Relaxed point defects in NbSiO4 (I41/amd)

Each is one defect in a periodic cell, named by the atoms that it adds and removes. Nearby atoms may have rearranged, and its site needn't be the most stable one. Unless it was free, the lattice is the bulk crystal's, which may come from another functional.

One interstitial N atom (NNb12O48Si12, net moment 0.3 μB), relaxed in r2SCAN with the lattice free:
73
Lattice="6.6097 -6.6011 0.006 6.5294 6.5208 0.0344 -9.8473 3.3598 8.7967" pbc="T T T"
O 11.1 -1.648 0.248
O 8.675 -1.707 0.333
O 2.093 -1.699 0.368
O 4.467 -1.686 0.37
Nb 6.607 -1.727 0.743
Si 9.902 1.504 0.732
Si 3.283 1.641 0.726
Nb 6.543 4.799 0.751
O 6.615 -3.843 1.049
O 6.768 2.706 1.003
O -0.023 0.378 1.08
O 6.581 0.375 1.111
O 3.297 -3.832 1.803
O 9.992 0.299 1.839
O 3.274 0.453 1.83
O 3.233 2.846 1.822
Nb 3.262 -1.671 2.211
Si -0.008 1.596 2.168
Si 6.582 1.59 2.181
N 5.425 4.395 2.263
Nb 3.493 4.895 2.316
O 1.135 4.824 2.483
O 5.381 -1.71 2.57
O 1.134 -1.595 2.57
O 1.182 1.613 3.269
O 5.369 1.62 3.252
O 7.734 1.644 3.311
O -1.193 1.669 3.27
Si -0.001 4.912 3.633
Si -0.217 -1.608 3.65
Nb -3.33 1.616 3.652
Nb 3.27 1.635 3.663
O -1.819 -0.954 3.925
O 3.334 -2.86 4.016
O 3.316 -0.479 4.037
O 3.182 3.727 4.047
O 2.581 6.164 4.074
O 0.029 3.731 4.746
O -0.062 6.104 4.743
O -0.025 -2.811 4.781
O 0.324 -0.479 4.804
Si 3.401 5.068 5.038
Si 3.338 -1.679 5.124
Nb 0.023 1.599 5.111
Nb 6.564 1.624 5.137
O -2.102 1.54 5.481
O 2.112 1.631 5.493
O 4.482 1.624 5.484
O -4.482 1.765 5.506
O -2.068 4.921 6.209
O 2.188 4.904 6.244
O -2.048 -1.566 6.275
O -4.425 4.861 6.254
Nb 0.078 -1.631 6.567
Si -3.281 1.648 6.585
Si 3.3 1.636 6.591
Nb 0.056 4.905 6.551
O -0.004 2.813 6.904
O 0.001 0.448 6.956
O -6.569 2.867 6.971
O -0.021 7.008 6.978
O -3.316 0.455 7.68
O -3.229 2.822 7.695
O 3.338 2.828 7.677
O -3.301 7.03 7.666
Nb -3.227 -1.633 7.99
Si -0.005 1.655 8.042
Nb -3.228 4.903 8.039
Si -6.554 1.667 8.055
O -1.144 -1.644 8.433
O -1.119 4.822 8.412
O 1.242 4.896 8.426
O -5.352 5.014 8.452
